Relaxed structures: amorphous SiO2/HfO2 with an oxide layer of 75% La and 25% Ta

Each slab has the added oxide between SiO2 below and HfO2 above. Learned potentials melted, quenched and relaxed it. DFT then relaxed only its middle, for up to 12 steps.

A slab (Hf24La6O110Si24Ta2), relaxed in r2SCAN:
166
Lattice="10.5 0 0 0 10.5 0 0 0 30" pbc="T T F"
O 8.393 4.509 5.372
O 8.244 7.063 5.362
O 7.973 9.884 5.447
O 0.347 5.81 5.583
O 7.394 2.097 5.714
O 5.726 4.216 5.847
O 3.001 4.612 5.876
Si 9.213 5.822 5.898
O 9.852 1.128 6.05
Si 8.248 0.815 6.223
Si 7.237 3.66 6.151
Si 8.273 8.459 6.203
O 0.649 3.451 6.294
Si 1.443 4.853 6.386
O 4.195 2.248 6.483
Si 4.308 3.884 6.57
O 9.821 8.393 6.64
Si 0.405 1.994 6.93
O 1.873 1.411 7.181
O 9.158 5.789 7.525
O 1.326 9.439 7.45
Si 3.43 1.327 7.571
O 7.431 8.527 7.619
O 3.8 10.243 7.675
O 7.784 0.582 7.776
O 7.485 3.846 7.763
O 1.698 5.361 7.917
Si 0.031 8.687 8.043
O 4.382 4.26 8.174
O 3.086 7.684 8.238
O 10.147 2.132 8.326
Si 2.68 9.255 8.298
Si 8.338 4.94 8.621
Si 7.905 9.722 8.657
Si 1.965 6.646 8.856
O 0.535 7.417 8.913
O 3.798 1.893 9.043
O 9.495 9.501 8.987
Si 4.33 3.342 9.548
O 9.337 4.167 9.638
O 7.519 5.921 9.614
Si 9.657 2.571 9.777
O 2.541 9.649 9.876
O 7.135 9.722 10.059
O 5.7 3.172 10.341
O 2.222 6.216 10.339
O 8.425 1.79 10.403
O 3.23 3.875 10.655
O 0.411 2.437 10.836
Si 7.088 6.15 11.145
O 5.488 5.932 11.215
Si 2.49 5.073 11.397
O 4.27 8.232 11.383
Si 3.041 9.34 11.383
Si 7.501 9.288 11.6
O 7.372 7.654 11.657
La 6.824 2.087 11.849
O 1.837 8.507 12.122
O 1.153 4.57 12.212
O 7.742 5.11 12.225
Si 4.587 6.866 12.166
O 3.488 0.052 12.321
Si 0.413 3.087 12.287
O 8.926 9.577 12.273
O 3.272 5.943 12.525
O 6.457 10.181 12.487
O 9.38 3.259 12.863
O 1.287 2.357 13.429
Si 8.446 4.468 13.555
O 5.354 7.128 13.584
Si 1.809 8.437 13.728
O 5.086 2.185 14.204
O 0.733 7.348 14.228
O 1.098 9.803 14.223
La 4.811 10.28 14.17
O 7.298 3.651 14.413
O 3.272 8.272 14.409
La 9.315 9.001 14.376
O 9.392 5.353 14.458
O 4.185 4.922 14.614
La 1.198 5.217 14.851
O 9.663 0.771 14.97
Hf 1.09 1.155 14.965
Ta 4.486 6.812 15.313
Ta 5.237 3.568 15.405
O 6.912 0.156 15.575
O 2.913 0.548 15.853
O 0.632 2.804 16.148
La 8.343 2.088 16.221
O 5.507 8.217 16.22
O 5.771 5.592 16.346
O 2.895 6.478 16.268
O 3.903 3.112 16.681
O 8.821 8.9 16.842
O 6.343 2.886 17.01
O 0.402 5.393 17.141
Hf 6.956 9.456 17.098
Si 2.508 0.018 17.327
O 0.86 10.471 17.285
O 3.158 9.124 17.798
Hf 0.646 3.673 17.876
O 8.209 0.473 18.215
Hf 5.848 6.071 18.26
O 2.879 1.17 18.448
Hf 4.819 2.609 18.396
La 1.887 6.875 18.42
O 5.661 0.126 18.534
O 9.377 3.147 18.613
Hf 9.896 9.803 18.551
O 2.313 4.365 18.684
O 6.748 7.984 18.736
O 10.238 7.893 18.912
O 5.091 4.432 19.054
O 7.623 5.565 19.055
O 4.264 6.994 19.081
Hf 4.624 8.921 19.378
Hf 7.119 0.399 20.035
O 6.913 2.429 20.035
Hf 8.341 3.989 20.044
Hf 8.595 7.242 19.973
O 0.608 10.391 20.234
O 3.905 2.45 20.296
O 8.622 9.528 20.296
O 3.15 9.562 20.441
Hf 2.507 0.883 20.467
O 9.673 5.593 20.52
Hf 2.559 4.171 20.602
O 1.241 2.586 20.727
O 1.932 6.111 20.792
O 5.863 9.516 20.891
O 7.294 6.874 21.544
O 9.69 7.838 21.787
O 9.051 3.6 21.927
O 4.006 4.267 22.071
Hf 10.431 9.797 22.145
O 4.023 0.887 22.231
O 6.637 0.885 22.18
O 9.344 0.99 22.209
O 6.534 4.332 22.19
O 4.073 7.737 22.195
O 1.252 4.36 22.414
Hf 0.582 6.356 22.396
Hf 5.513 2.614 22.567
Hf 5.619 6.147 22.597
O 1.324 0.701 22.738
Hf 0.181 2.558 22.674
O 1.345 8.304 22.944
Hf 5.42 9.826 22.909
Hf 8.195 7.568 23.268
O 6.219 8.095 23.398
Hf 8.106 4.26 23.592
O 9.498 5.993 23.604
Hf 7.973 0.947 23.745
Hf 2.799 4.363 23.716
O 8.934 9.468 23.707
Hf 2.899 1.083 23.877
Hf 3.04 7.709 23.853
O 4.146 2.684 24.107
O 6.867 2.699 24.075
O 7.068 5.934 24.094
O 4.225 5.975 24.116
O 9.342 2.617 24.226
O 1.77 6.118 24.158
O 1.669 2.693 24.279
O 3.6 9.664 24.302
O 6.357 0.004 24.484

A slab (Hf24La6O110Si24Ta2), relaxed in r2SCAN:
166
Lattice="10.5 0 0 0 10.5 0 0 0 30" pbc="T T F"
O 4.413 2.258 5.409
O 3.94 5.146 5.459
O 2.058 3.404 5.598
O 4.41 7.723 5.713
O 5.436 10.142 5.801
O 2.868 0.084 5.87
Si 3.628 3.621 5.943
O 1.858 6.798 5.869
O 9.622 7.086 5.917
O 0.536 1.276 6.107
O 7.02 7.79 6.075
Si 4.308 0.776 6.158
Si 3.434 6.524 6.195
O 0.703 9.109 6.288
O 10.113 3.799 6.439
Si 5.616 8.594 6.364
Si 0.883 2.815 6.527
O 7.891 5.193 6.548
Si 0.564 7.515 6.545
Si 1.424 10.497 6.606
Si 8.194 6.815 6.669
Si 8.693 3.921 7.212
O 8.135 2.381 7.26
O 3.928 3.719 7.532
O 4.317 1.161 7.75
O 3.536 6.479 7.805
O 1.507 2.741 8.043
O 5.439 8.671 7.981
O 0.491 7.145 8.142
O 1.609 0.13 8.228
O 8.406 7.182 8.249
O 6.822 0.281 8.278
Si 7.302 1.797 8.544
Si 4.563 2.6 8.486
O 6.127 2.892 8.584
O 8.848 4.271 8.773
Si 1.221 1.483 9.03
Si 6.03 9.64 9.132
Si 9.74 7.282 9.188
O 10.148 1.411 9.416
Si 3.769 6.353 9.355
O 5.365 6.219 9.543
O 4.072 2.743 10.003
O 2.96 5.103 10.022
O 7.805 1.761 10.081
O 3.264 7.724 10.128
O 6.842 8.481 10.085
O 9.713 8.598 10.076
O 4.788 10.012 10.092
Si 8.903 4.917 10.25
O 10.056 6.022 10.194
O 1.66 2.42 10.411
Si 6.398 6.922 10.599
Si 9.283 1.994 10.686
Si 2.836 3.563 10.66
O 7.597 5.769 10.722
Si 3.533 9.193 10.747
O 2.372 10.366 10.835
O 9.351 3.604 11.13
O 9.629 1.221 12.027
O 5.663 7.031 11.994
La 9.041 9.344 12.078
O 2.727 3.897 12.223
O 3.519 9.069 12.414
Si 2.777 0.114 12.476
O 4.096 1.071 12.655
O 6.958 10.267 12.726
La 3.774 6.12 12.963
La 0.741 2.871 13.222
O 1.576 0.576 13.365
Ta 5.759 0.831 13.582
O 9.98 5.043 13.583
O 9.74 7.781 13.599
O 6.524 2.447 13.768
O 1.706 6.657 13.921
Si 0.081 6.464 14.124
O 5.22 5.15 14.38
La 7.691 4.473 14.503
O 1.72 3.302 15.198
O 5.313 10.463 15.209
O 7.255 6.78 15.274
O 4.613 7.887 15.487
O 8.784 2.761 15.618
O 10.425 6.532 15.76
Hf 5.458 6.087 16.058
La 2.075 7.468 16.343
La 8.721 8.078 16.304
Si 4.986 9.275 16.277
O 8.323 0.15 16.608
Si 9.037 1.608 16.648
O 0.195 1.392 16.703
Ta 1.895 2.525 16.848
O 6.874 4.764 16.815
O 3.612 5.557 16.755
O 3.436 1.612 16.907
O 0.404 9.095 16.933
O 3.61 9.472 17.128
O 6.244 9.17 17.319
O 1.996 3.849 18.209
O 8.741 1.757 18.318
Hf 0.151 10.407 18.315
O 8.401 6.685 18.414
O 5.363 6.54 18.501
O 2.081 6.703 18.557
Hf 7.175 0 18.668
O 5.375 1.002 18.716
O 1.685 1.371 18.663
O 5.212 3.977 18.715
Hf 6.948 5.204 18.73
Hf 3.424 0.19 18.765
Hf 3.514 5.185 18.767
O 9.048 9.452 19.042
O 1.585 9.528 19.334
O 3.891 9.014 19.893
O 7.301 3.726 20.049
O 6.867 8.988 19.996
Hf 5.308 2.549 20.109
O 10.488 3.783 20.147
Hf 8.688 7.714 20.076
Hf 8.953 2.561 20.234
Hf 1.683 2.748 20.192
Hf 5.332 7.727 20.172
Hf 1.954 7.781 20.162
O 3.417 3.767 20.363
O 7.165 1.196 20.536
O 0.062 7.072 20.549
O 0.006 1.192 20.616
O 3.576 1.254 20.574
O 7.059 6.447 20.632
O 3.612 6.472 20.615
O 1.818 2.408 22.266
O 5.319 2.406 22.264
O 8.82 2.406 22.264
O 1.818 7.659 22.273
O 5.317 7.657 22.268
O 8.823 7.656 22.271
O 1.82 5.133 22.466
O 5.319 5.132 22.464
O 8.822 5.131 22.463
O 1.821 10.381 22.463
O 5.321 10.38 22.46
O 8.824 10.379 22.463
Hf 3.571 0.995 22.748
Hf 7.073 0.994 22.748
Hf 0.072 0.995 22.75
Hf 0.071 6.247 22.757
Hf 3.57 6.247 22.756
Hf 7.071 6.245 22.755
Hf 5.32 3.657 23.849
Hf 8.821 3.657 23.85
Hf 1.819 3.659 23.852
Hf 1.821 8.911 23.856
Hf 5.321 8.91 23.852
Hf 8.823 8.909 23.854
O 0.068 2.363 24.222
O 3.572 2.364 24.219
O 7.07 2.365 24.217
O 0.069 7.614 24.232
O 3.576 7.616 24.228
O 7.068 7.616 24.223
O 0.07 4.804 24.279
O 3.569 4.805 24.279
O 7.07 4.805 24.277
O 0.073 10.056 24.279
O 3.57 10.057 24.276
O 7.072 10.057 24.275

A slab (Hf24La6O110Si24Ta2), relaxed in r2SCAN:
166
Lattice="10.5 0 0 0 10.5 0 0 0 30" pbc="T T F"
O 0.461 9.756 5.379
O 0.655 1.933 5.484
O 9.621 7.134 5.574
O 3.019 0.403 5.812
O 9.746 4.379 5.878
Si 1.363 0.512 5.988
Si 9.87 8.713 6.073
O 8.379 9.39 6.062
Si 10.28 2.947 6.469
Si 9.252 5.818 6.522
O 5.738 10.232 6.492
O 7.651 5.815 6.927
O 3.642 8.702 6.93
Si 4.124 10.233 6.869
O 8.962 2.128 7.007
O 4.944 6.432 7.005
Si 7.14 9.61 7.119
O 2.16 6.698 7.468
O 0.056 8.493 7.525
O 1.25 0.537 7.605
Si 3.674 7.267 7.641
Si 6.43 6.566 7.72
O 0.745 3.134 7.785
O 6.796 8.162 7.783
O 10.139 5.967 7.878
Si 0.728 7.141 8.121
O 7.773 0.113 8.233
O 4.055 0.388 8.363
Si 8.644 1.46 8.459
Si 0.999 1.764 8.641
O 6.143 5.999 9.242
O 3.961 7.389 9.236
O 10.042 1.393 9.311
O 7.561 2.279 9.45
O 2.282 1.916 9.612
O 1.059 7.311 9.678
Si 3.627 0.993 9.773
O 8.763 7.506 9.802
Si 5.322 7.101 10.106
O 4.919 1.821 10.276
O 6.261 8.359 10.605
Si 6.496 2.064 10.671
O 3.189 10.28 10.789
Si 7.917 7.958 10.99
Si 1.216 7.025 11.216
O 2.433 5.985 11.486
O 6.895 0.773 11.569
O 4.875 6.615 11.58
O 6.47 3.347 11.675
O 0.933 0.667 11.916
O 0.032 6.122 11.911
O 1.494 8.49 11.909
O 8.481 9.246 11.859
Si 2.087 10.018 11.994
O 10.28 3.263 12.14
O 7.559 6.82 12.169
Si 3.715 5.839 12.432
Si 7.892 0.038 12.619
O 4.169 4.311 12.622
Si 0.029 1.735 12.746
Si 10.376 4.769 12.789
Si 5.654 3.723 13.036
O 9.106 1.043 13.065
La 5.024 8.797 13.057
O 3.026 10.108 13.311
Si 7.645 6.077 13.585
O 9.07 5.178 13.707
O 3.669 6.765 13.749
O 1.15 4.662 13.849
O 6.44 4.993 13.758
O 6.977 10.015 13.858
O 0.911 1.995 14.106
O 5.488 2.6 14.151
Si 1.454 3.368 14.847
O 7.677 7.164 14.768
O 2.901 3.084 15.408
O 4.691 8.97 15.352
O 0.719 9.061 15.403
La 3.192 0.605 15.533
La 10.095 6.862 15.567
O 0.338 3.656 16.003
La 3.41 7.035 16.107
O 7.929 3.061 16.247
La 6.914 9.239 16.182
La 5.64 3.381 16.329
O 8.671 0.502 16.616
Ta 10.235 9.998 16.707
O 4.991 1.074 16.876
O 4.962 5.672 16.915
O 1.386 6.287 16.932
O 9.089 8.465 16.852
O 1.288 0.732 17.002
O 8.77 5.514 17.012
Ta 9.371 3.697 17.111
O 9.707 2.313 18.517
O 3.28 9.985 18.607
O 6.718 9.986 18.559
O 6.761 4.691 18.715
O 10.262 4.695 18.74
O 3.327 7.293 18.659
O 6.751 7.269 18.722
O 10.27 10.106 18.702
O 3.244 2.027 18.832
O 6.71 2.029 18.774
O 3.206 4.78 18.78
O 10.201 7.227 18.931
Hf 1.696 0.668 19.021
Hf 8.335 0.745 19.008
Hf 4.973 0.752 18.951
Hf 5.013 5.893 18.973
Hf 1.498 5.968 18.985
Hf 8.434 6.016 19.075
Hf 3.291 8.57 20.24
Hf 3.215 3.422 20.294
Hf 6.713 3.368 20.313
Hf 10.205 3.373 20.334
Hf 6.711 8.6 20.257
Hf 10.242 8.618 20.324
O 1.531 9.701 20.448
O 5.005 9.746 20.429
O 8.467 9.752 20.407
O 1.436 4.48 20.54
O 4.988 4.485 20.508
O 8.483 4.525 20.53
O 1.313 1.931 20.624
O 8.476 1.926 20.727
O 4.996 1.958 20.715
O 1.564 7.203 20.697
O 4.99 7.208 20.7
O 8.422 7.248 20.761
O 3.217 3.094 22.4
O 6.718 3.095 22.4
O 10.22 3.093 22.403
O 3.22 8.344 22.398
O 6.722 8.346 22.397
O 10.222 8.345 22.396
O 3.219 0.567 22.593
O 6.721 0.569 22.594
O 10.219 0.566 22.596
O 3.22 5.817 22.596
O 6.717 5.817 22.595
O 10.216 5.817 22.597
Hf 1.469 1.681 22.884
Hf 4.97 1.682 22.882
Hf 8.471 1.682 22.886
Hf 1.468 6.931 22.88
Hf 4.969 6.933 22.881
Hf 8.467 6.931 22.883
Hf 3.218 4.345 23.985
Hf 6.716 4.345 23.985
Hf 10.218 4.345 23.986
Hf 3.219 9.595 23.982
Hf 6.72 9.596 23.982
Hf 10.219 9.593 23.984
O 1.47 0.24 24.41
O 4.968 0.241 24.407
O 8.468 0.242 24.412
O 1.469 3.049 24.357
O 4.968 3.049 24.355
O 8.47 3.05 24.357
O 1.468 5.491 24.408
O 4.968 5.491 24.409
O 8.465 5.491 24.411
O 1.468 8.299 24.351
O 4.971 8.301 24.352
O 8.469 8.3 24.354

A slab (Hf24La6O110Si24Ta2), relaxed in r2SCAN:
166
Lattice="10.5 0 0 0 10.5 0 0 0 30" pbc="T T F"
O 3.448 8.718 5.346
O 0.634 7.739 5.501
O 6.03 9.548 5.476
O 8.596 8.468 5.834
O 4.009 0.845 5.942
O 7.993 0.663 6.107
Si 2.166 7.961 6.072
Si 4.506 9.771 6.057
O 9.42 3.087 6.226
Si 7.485 9.611 6.248
O 9.349 5.873 6.317
O 2.666 6.396 6.298
O 3.148 3.468 6.41
Si 9.773 7.464 6.39
O 10.472 0.589 6.492
Si 9.185 1.55 6.785
Si 3.411 1.947 7.005
Si 9.834 4.478 7.031
Si 2.521 4.906 7.006
O 0.948 4.583 7.18
O 1.863 9.152 7.186
Si 1.078 0.036 7.547
O 2.069 1.305 7.663
O 4.611 9.432 7.655
O 7.209 9.273 7.811
O 10.144 7.732 7.967
O 4.399 2.02 8.302
O 8.902 1.745 8.386
O 3.348 5.159 8.363
O 9.188 4.302 8.52
Si 5.838 8.989 8.609
O 0.243 10.16 8.887
O 5.655 7.423 8.998
Si 10.354 8.658 9.318
Si 9.342 2.95 9.395
Si 4.922 1.167 9.635
O 5.688 10.199 9.674
O 0.357 2.836 9.935
Si 2.965 5.084 9.91
O 6.058 2.141 10.221
O 1.504 5.758 10.182
O 1.147 8.19 10.184
O 9.094 8.664 10.391
O 2.82 3.59 10.514
Si 5.571 6.691 10.467
O 4.236 5.775 10.638
O 3.737 0.948 10.677
O 8.427 3.013 10.695
O 6.86 5.755 10.8
Si 1.379 3.072 11.161
Si 1.204 6.961 11.254
Si 7.106 2.4 11.389
O 5.466 7.844 11.634
O 1.625 1.647 11.901
Si 9.15 8.473 12.026
Si 3.172 1.181 12.177
O 10.392 7.397 12.225
O 7.56 1.132 12.261
O 6.492 3.567 12.336
O 1.081 4.151 12.309
Si 7.169 5.052 12.289
O 2.353 6.866 12.356
O 7.802 7.923 12.743
O 8.644 5.034 12.804
O 9.449 9.87 12.851
O 3.991 2.273 13.05
Si 6.25 7.527 13.03
O 3.207 10.332 13.057
O 6.112 5.911 13.243
Si 8.414 0.524 13.534
La 3.37 4.638 13.462
La 1.987 8.573 13.905
La 10.146 3.893 14.165
O 9.171 1.657 14.418
O 5.63 8.215 14.356
O 7.295 10.346 14.445
La 4.937 0.568 14.807
O 3.53 6.607 14.826
O 1.979 3.622 14.894
Si 4.443 7.729 15.518
O 3.576 9.1 15.511
O 0.412 8.351 15.611
O 9.853 5.472 15.805
O 7.369 6.472 15.768
La 7.542 8.713 16.218
O 4.099 2.223 16.256
O 7.704 3.499 16.334
O 1.489 0.373 16.366
Hf 2.135 2.287 16.383
O 9.281 10.383 16.647
O 10.494 2.96 16.663
Ta 8.289 5.253 16.744
O 5.973 10.379 16.744
Hf 8.845 1.81 16.838
O 5.213 7.486 16.886
Ta 0.419 9.43 17.036
O 9.537 8.219 18
O 7.281 1.584 18.372
O 2.046 2.536 18.358
La 5.418 3.403 18.356
O 9.438 5.211 18.445
O 6.951 5.493 18.402
O 1.537 8.512 18.411
O 4.273 5.408 18.506
O 9.767 1.77 18.639
O 6.958 8.65 18.605
O 1.471 5.289 18.653
Hf 5.794 10.436 18.696
Hf 0.267 3.556 18.875
Hf 5.405 7.067 18.915
Hf 0.229 6.873 18.966
O 4.427 1.293 19.113
O 4.401 9.013 19.082
Hf 2.967 5.241 20.088
Hf 2.734 8.694 20.125
Hf 8.355 1.618 20.159
Hf 2.843 1.903 20.151
Hf 8.035 5.163 20.163
Hf 8.248 8.72 20.173
O 9.329 3.53 20.345
O 4.015 3.555 20.302
O 9.319 10.337 20.27
O 3.973 6.993 20.406
O 9.308 6.958 20.367
O 1.991 0.037 20.525
O 6.803 3.534 20.495
O 6.78 0.01 20.557
O 1.455 3.482 20.601
O 6.725 6.937 20.589
O 1.464 7.061 20.587
O 2.675 1.762 22.25
O 2.677 5.25 22.244
O 7.926 5.254 22.247
O 7.928 8.748 22.25
O 2.677 8.753 22.249
O 7.925 1.752 22.251
O 0.148 1.756 22.441
O 5.4 1.751 22.443
O 0.151 5.254 22.437
O 5.402 5.251 22.441
O 0.153 8.757 22.443
O 5.401 8.751 22.441
Hf 1.265 0.007 22.733
Hf 6.516 0.001 22.734
Hf 1.268 3.505 22.731
Hf 6.516 3.503 22.733
Hf 1.268 7.003 22.728
Hf 6.519 7.001 22.734
Hf 3.931 1.753 23.832
Hf 9.182 1.754 23.834
Hf 3.932 5.251 23.829
Hf 9.185 5.252 23.831
Hf 3.933 8.75 23.831
Hf 9.183 8.752 23.832
O 2.639 0.009 24.203
O 7.888 0.002 24.203
O 2.64 3.509 24.206
O 7.891 3.506 24.203
O 2.641 7.002 24.2
O 7.891 7.003 24.207
O 5.079 0 24.256
O 10.329 0.005 24.259
O 5.081 3.502 24.257
O 10.332 3.504 24.256
O 5.081 7.001 24.257
O 10.333 7.002 24.253

A slab (Hf24La6O110Si24Ta2), relaxed in r2SCAN:
166
Lattice="10.5 0 0 0 10.5 0 0 0 29" pbc="T T F"
O 6.463 9.793 5.014
O 0.962 0.732 5.068
O 8.982 10.395 5.075
O 3.79 0.089 5.296
O 9.45 2.54 5.316
O 8.366 7.775 5.252
O 7.145 3.904 5.395
O 9.337 5.275 5.625
Si 7.912 9.303 5.593
Si 9.97 1.032 5.676
O 4.889 5.607 5.698
O 4.597 8.189 5.743
Si 2.286 0.317 5.932
O 4.737 3.018 5.938
Si 5.062 9.721 5.852
Si 8.681 3.822 5.963
Si 5.747 4.28 6.13
Si 9.066 6.73 6.307
Si 4.341 6.861 6.603
O 0.046 7.358 6.637
O 1.889 9.407 6.644
O 2.49 1.681 6.805
O 2.732 6.909 6.949
Si 3.699 2.698 7.128
Si 1.471 7.931 7.201
O 7.829 9.237 7.227
O 9.979 0.842 7.291
O 5.452 10.163 7.391
O 8.748 3.639 7.583
O 8.011 6.479 7.567
O 3.157 4.156 7.668
O 6.177 4.528 7.681
O 5.326 6.929 7.913
O 4.516 2.015 8.347
O 0.675 4.201 8.307
Si 6.609 5.971 8.287
Si 6.807 9.943 8.282
O 7.695 0.778 8.713
Si 9.318 0.809 8.768
O 1.208 8.142 8.785
Si 9.712 3.724 8.875
Si 2.175 4.166 8.964
O 9.805 2.206 9.532
O 6.499 9.053 9.563
O 9.925 10.028 9.554
O 2.387 2.717 9.735
Si 3.806 1.874 9.777
O 6.801 5.869 9.868
O 2.575 5.319 10.01
Si 0.481 8.885 10.013
O 3.515 0.338 10.065
O 9.177 4.723 10.066
O 4.767 2.485 10.895
O 7.246 3.364 10.894
Si 7.733 4.914 10.866
O 10.338 7.766 11.007
O 1.571 9.562 10.975
La 5.891 7.892 11.397
Si 2.951 10.221 11.467
Si 6.168 2.458 11.684
Si 2.749 5.33 11.671
O 6.641 0.914 11.875
O 4.333 5.399 12.074
O 2.117 6.789 12.13
O 4.113 9.311 12.101
O 7.439 5.678 12.242
O 1.85 4.14 12.264
La 0.547 2.267 12.378
Si 0.633 7.403 12.389
O 2.551 0.904 12.534
O 7.641 8.988 12.552
O 9.209 0.839 12.676
Si 7.786 0.101 12.803
O 5.82 3.099 13.117
O 10.226 6.259 13.129
O 0.725 8.647 13.409
Ta 5.607 5.006 13.706
O 5.664 6.976 13.891
La 4.527 0.556 14.08
O 10.117 3.748 14.111
O 7.087 0.269 14.289
Si 0.167 5.279 14.385
La 7.956 7.337 14.565
O 4.322 4.865 14.935
O 7.165 4.863 14.857
O 2.922 9.375 14.905
O 1.571 5.634 15.048
Ta 1.023 9.496 15.144
O 9.409 9.301 15.283
O 9.572 5.741 15.542
La 3.438 6.949 15.458
O 4.902 1.829 15.723
Hf 8.625 3.758 15.8
O 0.9 0.69 15.935
Hf 7.967 10.434 16.083
O 7.655 2.068 16.239
O 6.692 8.816 16.274
O 1.123 8.225 16.499
O 10.432 3.271 16.861
Hf 5.795 2.032 17.41
O 8.321 4.486 17.603
O 4.237 7.644 17.597
O 9.428 0.166 17.725
La 0.253 5.577 17.721
O 6.908 0.276 17.846
O 4.443 0.384 17.882
Hf 0.484 1.681 17.852
O 9.215 7.508 17.858
O 5.044 3.751 17.972
Hf 5.546 9.168 18.019
O 2.518 5.401 18.27
Hf 0.167 8.9 18.289
O 2.171 2.393 18.707
O 1.469 10.418 18.66
O 1.307 7.559 19.143
Hf 3.577 3.908 19.217
O 7.154 2.279 19.306
Hf 3.229 7.15 19.32
Hf 3.198 0.553 19.438
Hf 8.25 0.556 19.43
O 6.891 8.882 19.444
Hf 7.871 4.185 19.489
O 6.867 5.83 19.543
Hf 8.136 7.318 19.534
O 9.788 1.917 19.663
O 4.115 9.115 19.796
O 9.505 5.539 19.877
O 9.513 9.175 19.947
O 4.378 2.097 19.991
O 4.305 5.625 20.025
O 8.419 7.368 21.549
O 3.163 0.369 21.566
O 8.416 0.374 21.552
O 3.164 3.858 21.573
O 8.416 3.87 21.552
O 3.166 7.356 21.565
O 5.687 0.37 21.749
O 5.69 7.366 21.746
O 0.441 0.37 21.761
O 0.442 3.869 21.764
O 5.689 3.868 21.755
O 0.445 7.371 21.756
Hf 9.826 2.12 22.044
Hf 9.827 5.62 22.04
Hf 4.573 9.117 22.043
Hf 9.828 9.12 22.041
Hf 4.569 2.118 22.051
Hf 4.572 5.616 22.05
Hf 7.157 0.371 23.134
Hf 7.161 3.871 23.137
Hf 7.16 7.37 23.132
Hf 1.909 0.366 23.152
Hf 1.907 3.865 23.157
Hf 1.909 7.366 23.15
O 3.2 2.111 23.53
O 8.448 2.124 23.509
O 3.199 5.615 23.525
O 8.448 5.624 23.504
O 3.2 9.112 23.514
O 8.448 9.121 23.502
O 0.757 2.118 23.581
O 6.008 2.12 23.571
O 0.756 5.621 23.577
O 6.009 5.623 23.571
O 0.758 9.118 23.578
O 6.009 9.12 23.564
